Relaxed surfaces of Pd6Bi11In (Cm)

Miller indices refer to the conventional cell with roughly a = 12.8 Å, b = 12.8 Å, c = 5.7 Å, beta = 103.3°. A slab's termination, or an adsorbate's site, needn't be the most stable one. Unless it was free, the lattice is the bulk crystal's, which may come from another functional.

A (100) slab (22 Bi, 2 In and 12 Pd atoms), relaxed in RPBE with the first 21 atoms held:
36
Lattice="5.7636 0 0 0 13.1872 0 0 0 25.229" pbc="T T F"
In 2.86 0 6.087
Bi 3.055 4.44 6.114
Bi 3.055 8.747 6.114
Bi 5.649 6.594 6.924
Bi 5.679 2.191 6.982
Bi 5.679 10.996 6.982
Pd 2.693 2.241 7.905
Pd 2.723 6.594 7.919
Pd 2.693 10.946 7.905
Pd 4.507 0 8.496
Pd 4.585 4.399 8.535
Pd 4.585 8.788 8.535
Bi 1.53 0 9.33
Bi 1.564 4.429 9.399
Bi 1.564 8.758 9.399
Bi 4.286 2.189 10.405
Bi 4.351 6.594 10.422
Bi 4.286 10.999 10.405
Bi 1.465 2.19 12.307
In 1.462 6.594 12.348
Bi 1.465 10.998 12.307
Bi 4.228 0 13.434
Bi 4.21 4.412 13.401
Bi 4.21 8.775 13.401
Pd 1.235 0 14.224
Pd 1.205 4.391 14.183
Pd 1.205 8.796 14.183
Pd 3.048 2.213 14.836
Pd 3.025 6.594 14.824
Pd 3.048 10.974 14.836
Bi 0.14 2.206 15.802
Bi 0.096 6.594 15.778
Bi 0.14 10.981 15.802
Bi 2.802 0 16.629
Bi 2.693 4.403 16.633
Bi 2.693 8.784 16.633

A (100) slab with CO2H added as an adsorbate (22 Bi, 1 C, 1 H, 2 In, 2 O and 12 Pd atoms), relaxed in RPBE with the first 21 atoms held:
40
Lattice="5.7636 0 0 0 13.1872 0 0 0 25.229" pbc="T T F"
Bi 2.801 0 6.125
Bi 2.713 4.405 6.129
Bi 2.713 8.782 6.129
Bi 0.138 2.208 6.945
Bi 0.138 10.979 6.945
Bi 0.1 6.594 6.973
Pd 3.059 2.209 7.919
Pd 3.041 6.594 7.938
Pd 3.059 10.978 7.919
Pd 1.23 0 8.519
Pd 1.207 4.39 8.558
Pd 1.207 8.797 8.558
Bi 4.224 0 9.348
Bi 4.219 4.407 9.378
Bi 4.219 8.78 9.378
Bi 1.465 2.19 10.422
In 1.462 6.594 10.381
Bi 1.465 10.998 10.422
Bi 4.286 2.189 12.324
Bi 4.351 6.594 12.307
Bi 4.286 10.999 12.324
Bi 1.541 0 13.425
Bi 1.588 4.432 13.381
Bi 1.59 8.76 13.385
Pd 4.57 4.424 14.18
Pd 4.57 8.764 14.181
Pd 4.57 0.001 14.304
Pd 2.741 2.214 14.855
Pd 2.721 6.594 14.88
Pd 2.744 10.976 14.859
Bi 5.712 2.283 15.728
Bi 5.712 10.904 15.729
Bi 5.649 6.594 15.802
In 2.987 0.002 16.558
Bi 3.098 4.405 16.664
Bi 3.094 8.782 16.664
C 2.281 0.017 18.758
O 1.085 0.019 18.987
H 4.08 0.022 19.472
O 3.163 0.024 19.805

A (100) slab with CO2H added as an adsorbate (22 Bi, 1 C, 1 H, 2 In, 2 O and 12 Pd atoms), relaxed in RPBE with the first 21 atoms held:
40
Lattice="5.7636 0 0 0 13.1872 0 0 0 25.229" pbc="T T F"
In 2.86 0 6.087
Bi 3.055 4.44 6.114
Bi 3.055 8.747 6.114
Bi 5.649 6.594 6.924
Bi 5.679 2.191 6.982
Bi 5.679 10.996 6.982
Pd 2.693 2.241 7.905
Pd 2.723 6.594 7.919
Pd 2.693 10.946 7.905
Pd 4.507 0 8.496
Pd 4.585 4.399 8.535
Pd 4.585 8.788 8.535
Bi 1.53 0 9.33
Bi 1.564 4.429 9.399
Bi 1.564 8.758 9.399
Bi 4.286 2.189 10.405
Bi 4.351 6.594 10.422
Bi 4.286 10.999 10.405
Bi 1.465 2.19 12.307
In 1.462 6.594 12.348
Bi 1.465 10.998 12.307
Bi 4.266 0.001 13.335
Bi 4.215 4.355 13.371
Bi 4.211 8.817 13.369
Pd 1.222 4.411 14.165
Pd 1.216 8.769 14.172
Pd 1.252 0.004 14.33
Pd 3.067 6.588 14.77
Pd 3.027 10.982 14.842
Pd 3.029 2.198 14.865
Bi 0.106 2.27 15.719
Bi 0.109 10.924 15.709
Bi 0.108 6.584 15.767
Bi 2.736 4.444 16.6
Bi 2.749 8.747 16.589
Bi 3.025 13.161 16.718
C 1.342 13.181 18.486
O 0.504 0.847 18.724
O 1.55 12.115 19.334
H 0.92 12.226 20.083

A (100) slab with CO2H added as an adsorbate (22 Bi, 1 C, 1 H, 2 In, 2 O and 12 Pd atoms), relaxed in RPBE with the first 21 atoms held:
40
Lattice="5.7636 0 0 0 13.1872 0 0 0 25.229" pbc="T T F"
Bi 2.801 0 6.125
Bi 2.713 4.405 6.129
Bi 2.713 8.782 6.129
Bi 0.138 2.208 6.945
Bi 0.138 10.979 6.945
Bi 0.1 6.594 6.973
Pd 3.059 2.209 7.919
Pd 3.041 6.594 7.938
Pd 3.059 10.978 7.919
Pd 1.23 0 8.519
Pd 1.207 4.39 8.558
Pd 1.207 8.797 8.558
Bi 4.224 0 9.348
Bi 4.219 4.407 9.378
Bi 4.219 8.78 9.378
Bi 1.465 2.19 10.422
In 1.462 6.594 10.381
Bi 1.465 10.998 10.422
Bi 4.286 2.189 12.324
Bi 4.351 6.594 12.307
Bi 4.286 10.999 12.324
Bi 1.536 0 13.385
Bi 1.584 4.408 13.376
Bi 1.585 8.782 13.378
Pd 4.569 4.426 14.175
Pd 4.568 8.762 14.176
Pd 4.59 0 14.309
Pd 2.757 2.201 14.866
Pd 2.719 6.594 14.857
Pd 2.757 10.988 14.87
Bi 5.73 2.302 15.713
Bi 5.731 10.886 15.713
Bi 5.653 6.594 15.796
In 2.972 0.002 16.58
Bi 3.096 4.415 16.653
Bi 3.095 8.772 16.654
O 1.182 0.023 18.184
O 3.31 0.001 18.893
C 2.054 0.017 19.109
H 1.706 0.026 20.162
